Relaxed point defects in Y3Ir2Ga3O12 (Ia-3d)

Each is one defect in a periodic cell, named by the atoms that it adds and removes. Nearby atoms may have rearranged, and its site needn't be the most stable one. Unless it was free, the lattice is the bulk crystal's, which may come from another functional.

One Ga vacancy (Ga11Ir8O48Y12, net moment 3 μB), relaxed in r2SCAN:
79
Lattice="6.2007 6.2007 -6.2007 6.2007 6.2007 6.2007 6.2007 -6.2007 6.2007" pbc="T T T"
O 7.376 3.811 -3.44
Ir 3.096 3.096 -3.088
Ir 9.273 3.099 -3.076
Y 7.899 6.201 -3.1
O 9.503 4.862 -2.305
O 5.872 5.473 -1.907
Y 6.175 3.128 -1.564
O 8.527 2.687 -1.219
O 3.831 3.414 -1.161
O 10.002 8.977 -1.25
O 8.113 6.564 -0.724
O 11.7 4.35 -0.324
Y 9.298 4.667 -0.065
Ga 9.317 1.546 -0.001
Ga 9.308 7.767 -0.021
Y 3.098 1.534 0.065
O 5.5 1.85 0.324
O 6.918 4.284 0.322
O 11.67 10.462 0.314
O 1.912 -0.364 0.724
O 8.126 0.339 0.71
O 10.517 6.566 0.705
O 10.032 2.786 1.161
Ga 6.193 3.079 1.534
Y 12.376 3.073 1.564
Ga 12.386 9.3 1.554
O 5.999 -0.796 1.762
O 12.072 0.727 1.907
O 12.726 5.476 1.923
O 3.302 1.338 2.305
O 8.964 5.023 2.346
O 9.63 -1.193 2.373
O 7.389 2.376 2.737
O 4.985 3.806 2.735
O 11.199 8.561 2.761
Y 7.602 0 3.1
Ga 10.851 0 3.1
Ir 9.297 3.104 3.088
Ir 15.474 3.102 3.076
Ga 7.751 6.201 3.1
Y 10.833 6.201 3.1
Ga 13.952 6.201 3.1
O 13.576 2.39 3.44
O 11.199 3.84 3.439
O 7.389 -2.376 3.464
O 9.63 1.193 3.828
O 15.177 5.023 3.825
O 8.964 7.378 3.855
O 6.538 5.446 4.278
O 12.726 6.925 4.278
O 5.999 0.796 4.439
Y 6.203 3.036 4.634
Ga 12.386 3.101 4.646
Ga 6.193 -3.079 4.667
O 8.584 3.422 5.017
O 8.126 -0.339 5.49
O 10.517 5.835 5.495
O 16.704 6.54 5.461
O 13.175 4.319 5.788
O 6.918 -4.284 5.879
O 11.67 1.94 5.887
Ga 9.317 -1.546 6.202
Ir 6.228 0.024 6.202
Ir 12.406 0.012 6.205
Y 9.326 1.537 6.173
Ga 9.308 4.634 6.222
Y 15.527 4.664 6.228
Ir 6.205 6.189 6.197
Ir 12.429 6.176 6.199
O 6.975 1.881 6.614
O 10.504 -0.339 6.941
O 8.527 -2.687 7.42
O 14.785 2.779 7.385
O 10.002 3.424 7.451
Y 12.404 3.165 7.767
O 12.739 0.754 8.123
O 8.976 1.177 8.577
Y 10.869 0 9.301
O 11.185 2.395 9.666
